Relaxed structures from a DFT study of C on O's site next to C on O's site in HfO2 (P21/c); at a 4-fold site of O and a 3-fold site of O

They can include metastable forms, forms that only their symmetry keeps from distorting, and reference structures, such as a clean host or a free molecule. Many lattices were held, and may come from another functional. Learned potentials proposed many of the starting structures, and made any amorphous part.

A supercell with the defect (2 C, 32 Hf and 62 O atoms, charge -2), relaxed in r2SCAN:
96
Lattice="1.7293 0 -10.4475 9.3624 0 5.2101 -5.1136 -10.3633 0.0068" pbc="T T T"
C -1.935 -8.511 -9.69
Hf 0.382 -2.389 -9.33
Hf -2.52 -10.329 -8.772
O -0.745 -5.986 -8.664
O 4.399 -0.897 -8.618
O 1.014 -9.039 -7.934
O 1.036 -3.862 -7.934
O 1.575 -6.483 -7.656
O 1.458 -1.402 -7.635
O 3.345 -4.313 -7.019
O -1.756 -9.597 -6.897
Hf -0.007 -5.409 -6.751
Hf 5.074 -5.357 -6.772
Hf 5.133 -0.216 -6.719
Hf 2.227 -7.955 -6.305
Hf 2.183 -2.838 -6.272
Hf 7.344 -2.784 -6.331
O -1.174 -6.944 -6.073
O 3.952 -6.905 -6.047
O 3.919 -1.744 -6.04
O 5.725 -3.825 -5.377
O 0.65 -9.084 -5.311
O 0.623 -3.942 -5.31
C 6.193 -9.08 -5.233
O 6.212 -6.245 -5.213
O 1.114 -6.442 -5.089
O 1.091 -1.269 -5.073
O 6.246 -1.214 -5.115
O -2.201 -8.602 -4.415
O 3.012 -8.641 -4.412
O 2.937 -3.445 -4.387
O 8.027 -3.438 -4.428
Hf 4.858 -7.61 -4.187
Hf 4.681 -2.367 -4.157
Hf -0.46 -7.553 -4.146
Hf -0.477 -2.348 -4.085
Hf -3.348 -10.151 -3.722
Hf 1.795 -10.094 -3.693
Hf 1.788 -4.984 -3.687
Hf 6.865 -4.947 -3.726
O 3.512 -6.038 -3.453
O 3.499 -0.86 -3.46
O -1.633 -6.034 -3.445
O 8.581 -0.869 -3.4
O 0.183 -9.011 -2.721
O 0.191 -3.832 -2.697
O 5.304 -3.845 -2.74
O 5.241 -9.072 -2.627
O 0.674 -6.51 -2.512
O 5.826 -6.51 -2.538
O 5.797 -1.341 -2.508
O 0.697 -1.304 -2.447
O -2.552 -9.486 -1.897
O 2.449 -9.512 -1.766
O 2.497 -4.335 -1.791
O 7.614 -4.315 -1.796
Hf 4.22 -5.428 -1.578
Hf -0.866 -5.4 -1.513
Hf 4.228 -0.233 -1.545
Hf 9.293 -0.203 -1.492
Hf 1.247 -7.973 -1.052
Hf 6.445 -8.017 -1.138
Hf 1.309 -2.821 -1.057
Hf 6.438 -2.812 -1.092
O -1.993 -6.957 -0.872
O 3.027 -6.925 -0.846
O 3.046 -1.736 -0.82
O 8.147 -1.739 -0.787
O -0.304 -9.143 -0.1
O 4.869 -9.111 -0.109
O -0.275 -3.958 -0.093
O 4.875 -3.942 -0.137
O 5.365 -6.445 0.045
O 0.255 -6.446 0.09
O 5.365 -1.268 0.113
O 0.257 -1.396 0.195
O 2.044 -8.637 0.798
O 2.069 -3.493 0.813
O 7.171 -3.438 0.822
Hf -1.723 -7.733 1.024
Hf 3.763 -7.539 1.029
Hf 3.793 -2.396 1.071
Hf 0.829 -5.031 1.52
Hf 6.003 -4.964 1.485
Hf 0.887 -10.135 1.551
O 2.582 -6.054 1.784
O 7.744 -0.84 1.812
O 4.417 -9.022 2.405
O 4.453 -3.829 2.475
O 4.888 -6.446 2.602
O 4.967 -1.332 2.726
O 1.664 -9.47 3.425
O 6.745 -4.333 3.416
Hf 8.569 -0.118 3.784
Hf 5.623 -7.938 3.88
O 7.322 -1.687 4.432

A supercell with the defect (2 C, 32 Hf and 62 O atoms, charge -2), relaxed in HSE06:
96
Lattice="1.7293 0 -10.4475 9.3624 0 5.2101 -5.1136 -10.3633 0.0068" pbc="T T T"
C -1.938 -8.516 -9.707
Hf 0.379 -2.39 -9.33
Hf -2.52 -10.324 -8.776
O -0.75 -6.007 -8.644
O 4.388 -0.914 -8.603
O 1.02 -9.039 -7.943
O 1.047 -3.864 -7.942
O 1.582 -6.468 -7.633
O 1.455 -1.398 -7.632
O 3.362 -4.292 -7.038
O -1.741 -9.576 -6.922
Hf 5.072 -5.357 -6.769
Hf -0.005 -5.41 -6.749
Hf 5.13 -0.213 -6.72
Hf 2.235 -7.952 -6.302
Hf 2.191 -2.838 -6.275
Hf 7.349 -2.783 -6.332
O -1.184 -6.926 -6.054
O 3.944 -6.889 -6.028
O 3.908 -1.722 -6.02
O 5.737 -3.815 -5.387
O 0.662 -9.08 -5.318
O 0.639 -3.941 -5.319
C 6.188 -9.078 -5.243
O 6.192 -6.237 -5.197
O 1.103 -6.444 -5.077
O 1.08 -1.272 -5.066
O 6.235 -1.211 -5.106
O 3.022 -8.656 -4.428
O -2.189 -8.623 -4.433
O 2.951 -3.463 -4.407
O 8.042 -3.457 -4.447
Hf 4.861 -7.612 -4.189
Hf 4.68 -2.366 -4.158
Hf -0.463 -7.553 -4.146
Hf -3.344 -10.154 -3.725
Hf 1.802 -10.091 -3.694
Hf 1.794 -4.982 -3.686
Hf 6.874 -4.948 -3.722
O -1.645 -6.054 -3.427
O 3.5 -6.051 -3.432
O 3.486 -0.881 -3.441
O 8.571 -0.885 -3.384
O 0.193 -9.014 -2.728
O 0.201 -3.834 -2.704
O 5.318 -3.85 -2.749
O 5.253 -9.077 -2.631
O 0.663 -6.508 -2.504
O 5.82 -6.513 -2.531
O 5.785 -1.342 -2.499
O 0.685 -1.304 -2.44
O -2.546 -9.479 -1.913
O 2.461 -9.496 -1.784
O 2.508 -4.318 -1.806
O 7.629 -4.297 -1.812
Hf 4.216 -5.43 -1.579
Hf -0.869 -5.402 -1.513
Hf 4.223 -0.238 -1.545
Hf 9.29 -0.203 -1.494
Hf 1.248 -7.973 -1.051
Hf 6.45 -8.018 -1.136
Hf 1.312 -2.823 -1.056
Hf 6.444 -2.814 -1.091
O -2.007 -6.944 -0.859
O 3.017 -6.91 -0.828
O 3.036 -1.723 -0.803
O 8.135 -1.72 -0.768
O -0.298 -9.145 -0.11
O 4.879 -9.111 -0.117
O -0.264 -3.958 -0.101
O 4.888 -3.941 -0.144
O 0.248 -6.447 0.094
O 5.353 -6.448 0.053
O 5.354 -1.272 0.121
O 0.249 -1.399 0.2
O 2.051 -8.653 0.78
O 2.079 -3.508 0.795
O 7.184 -3.457 0.804
Hf -1.744 -7.743 1.015
Hf 3.758 -7.538 1.028
Hf 3.787 -2.397 1.071
Hf 8.879 -2.347 1.125
Hf 0.834 -5.035 1.521
Hf 6.006 -4.965 1.486
Hf 0.889 -10.134 1.552
O 2.575 -6.07 1.801
O 7.731 -0.857 1.829
O 4.427 -9.025 2.394
O 4.464 -3.83 2.466
O 4.881 -6.446 2.61
O 4.958 -1.328 2.735
O 1.673 -9.453 3.407
O 6.757 -4.315 3.398
Hf 8.565 -0.12 3.78
Hf 5.625 -7.946 3.872
O 7.312 -1.67 4.451

A supercell with the defect (2 C, 32 Hf and 62 O atoms, charge -2), relaxed in PBEsol:
96
Lattice="1.7293 0 -10.4475 9.3624 0 5.2101 -5.1136 -10.3633 0.0068" pbc="T T T"
C -1.957 -8.496 -9.687
Hf 0.382 -2.383 -9.33
Hf -2.522 -10.328 -8.766
O -0.752 -5.991 -8.659
O 4.4 -0.891 -8.622
O 1.016 -9.037 -7.932
O 1.036 -3.86 -7.932
O 1.573 -6.484 -7.658
O 1.457 -1.402 -7.636
O 3.346 -4.315 -7.021
O -1.751 -9.597 -6.899
Hf 5.074 -5.362 -6.774
Hf -0.004 -5.413 -6.749
Hf 5.138 -0.219 -6.718
Hf 2.225 -7.96 -6.305
Hf 2.182 -2.842 -6.272
Hf 7.344 -2.79 -6.333
O -1.176 -6.943 -6.069
O 3.952 -6.907 -6.046
O 3.918 -1.743 -6.04
O 5.726 -3.828 -5.375
O 0.651 -9.085 -5.309
O 0.626 -3.944 -5.307
C 6.204 -9.088 -5.234
O 6.213 -6.247 -5.217
O 1.114 -6.442 -5.09
O 1.09 -1.268 -5.074
O 6.248 -1.214 -5.116
O -2.199 -8.602 -4.417
O 3.016 -8.642 -4.413
O 2.942 -3.444 -4.388
O 8.032 -3.441 -4.431
Hf 4.866 -7.608 -4.189
Hf 4.684 -2.361 -4.156
Hf -0.458 -7.548 -4.145
Hf -0.475 -2.342 -4.082
Hf -3.351 -10.146 -3.722
Hf 1.795 -10.087 -3.693
Hf 1.789 -4.98 -3.688
Hf 6.861 -4.942 -3.726
O 3.514 -6.042 -3.454
O 3.496 -0.86 -3.458
O -1.636 -6.036 -3.44
O 8.578 -0.869 -3.397
O 0.182 -9.01 -2.718
O 0.192 -3.833 -2.695
O 5.303 -3.844 -2.738
O 5.239 -9.074 -2.629
O 0.675 -6.511 -2.513
O 5.827 -6.509 -2.539
O 5.797 -1.342 -2.51
O 0.697 -1.304 -2.448
O -2.552 -9.487 -1.894
O 2.45 -9.511 -1.766
O 2.499 -4.336 -1.792
O 7.617 -4.313 -1.799
Hf 4.221 -5.434 -1.578
Hf -0.862 -5.405 -1.512
Hf 4.23 -0.238 -1.544
Hf 9.293 -0.207 -1.489
Hf 1.241 -7.977 -1.052
Hf 6.445 -8.021 -1.142
Hf 1.307 -2.825 -1.058
Hf 6.436 -2.816 -1.093
O -1.993 -6.963 -0.87
O 3.023 -6.925 -0.845
O 3.045 -1.738 -0.82
O 8.144 -1.738 -0.782
O -0.307 -9.144 -0.096
O 4.871 -9.11 -0.109
O -0.274 -3.958 -0.091
O 4.875 -3.943 -0.135
O 5.364 -6.445 0.043
O 0.252 -6.447 0.09
O 5.365 -1.267 0.11
O 0.258 -1.393 0.193
O 2.045 -8.638 0.796
O 2.07 -3.491 0.813
O 7.175 -3.439 0.821
Hf -1.728 -7.729 1.027
Hf 3.764 -7.535 1.027
Hf 3.796 -2.393 1.071
Hf 0.826 -5.025 1.52
Hf 6.001 -4.96 1.484
Hf 0.884 -10.13 1.55
O 2.579 -6.054 1.784
O 7.742 -0.839 1.817
O 4.414 -9.023 2.405
O 4.454 -3.829 2.477
O 4.886 -6.446 2.598
O 4.966 -1.335 2.722
O 1.664 -9.472 3.424
O 6.748 -4.335 3.414
Hf 8.571 -0.118 3.787
Hf 5.62 -7.938 3.875
O 7.321 -1.686 4.433

A supercell with the defect (2 C, 32 Hf and 62 O atoms, charge -2), relaxed in RPBE:
96
Lattice="1.7293 0 -10.4475 9.3624 0 5.2101 -5.1136 -10.3633 0.0068" pbc="T T T"
C -1.964 -8.481 -9.657
Hf 0.383 -2.387 -9.33
Hf -2.513 -10.33 -8.771
O -0.724 -5.955 -8.7
O 4.434 -0.838 -8.668
O 1.004 -9.031 -7.919
O 1.019 -3.857 -7.92
O 1.575 -6.501 -7.677
O 1.469 -1.406 -7.643
O 3.312 -4.359 -6.976
O -1.777 -9.633 -6.859
Hf -0.005 -5.411 -6.75
Hf 5.075 -5.357 -6.78
Hf 5.139 -0.215 -6.719
Hf 2.226 -7.958 -6.304
Hf 2.177 -2.837 -6.267
Hf 7.343 -2.787 -6.33
O -1.15 -6.982 -6.109
O 3.982 -6.948 -6.091
O 3.943 -1.783 -6.084
O 5.71 -3.838 -5.367
O 0.635 -9.089 -5.299
O 0.606 -3.948 -5.295
C 6.19 -9.085 -5.221
O 6.24 -6.249 -5.241
O 1.13 -6.44 -5.1
O 1.105 -1.265 -5.08
O 6.264 -1.213 -5.125
O -2.227 -8.56 -4.38
O 2.997 -8.611 -4.381
O 8.002 -3.403 -4.391
O 2.911 -3.401 -4.346
Hf 4.871 -7.617 -4.194
Hf 4.684 -2.365 -4.158
Hf -0.458 -7.552 -4.146
Hf -0.473 -2.347 -4.082
Hf -3.351 -10.147 -3.717
Hf 1.792 -10.092 -3.69
Hf 1.787 -4.984 -3.686
Hf 6.859 -4.952 -3.73
O -1.607 -5.995 -3.478
O 3.535 -6.007 -3.493
O 3.528 -0.814 -3.502
O 8.602 -0.836 -3.43
O 0.167 -9.005 -2.709
O 0.174 -3.827 -2.684
O 5.288 -3.84 -2.732
O 5.221 -9.067 -2.622
O 0.688 -6.513 -2.519
O 5.838 -6.509 -2.548
O 0.713 -1.305 -2.454
O 5.814 -1.344 -2.521
O -2.573 -9.516 -1.86
O 2.473 -4.37 -1.756
O 7.589 -4.358 -1.762
O 2.422 -9.548 -1.728
Hf 4.222 -5.429 -1.582
Hf -0.866 -5.402 -1.51
Hf 4.234 -0.231 -1.545
Hf 9.294 -0.204 -1.489
Hf 6.444 -8.016 -1.145
Hf 1.306 -2.82 -1.058
Hf 6.435 -2.813 -1.094
Hf 1.24 -7.973 -1.048
O -1.972 -6.994 -0.893
O 3.045 -6.96 -0.881
O 3.069 -1.77 -0.858
O 8.173 -1.781 -0.821
O -0.322 -9.146 -0.081
O 4.855 -9.112 -0.099
O -0.291 -3.959 -0.08
O 4.857 -3.945 -0.13
O 5.381 -6.439 0.03
O 0.26 -6.444 0.088
O 5.383 -1.263 0.1
O 0.268 -1.385 0.184
O 2.022 -8.601 0.835
O 2.045 -3.452 0.853
O 7.146 -3.4 0.857
Hf -1.727 -7.734 1.037
Hf 3.767 -7.537 1.026
Hf 3.798 -2.394 1.068
Hf 0.821 -5.029 1.523
Hf 6.001 -4.964 1.481
Hf 0.885 -10.136 1.552
O 2.602 -6.013 1.743
O 7.766 -0.806 1.78
O 4.396 -9.019 2.422
O 4.439 -3.826 2.484
O 4.899 -6.453 2.586
O 4.979 -1.341 2.714
O 1.641 -9.511 3.463
O 6.722 -4.371 3.45
Hf 8.577 -0.11 3.795
Hf 5.613 -7.934 3.891
O 7.344 -1.72 4.399
